Relaxed structures: CoSn2 with Cu on 4 of 8 Co sites

The cell and atoms relaxed within their starting symmetry. The learned potential PET-MAD chose the sites of any additives.

The crystal (Co2Cu2Sn8), relaxed in r2SCAN:
{"group": "P4/mcc", "cell": {"a": 6.473, "c": 5.59}, "sites": [["Co", "2a", 0, 0, 0.25], ["Cu", "2c", 0.5, 0.5, 0.25], ["Sn", "8m", 0.1531, 0.3228, 0]]}
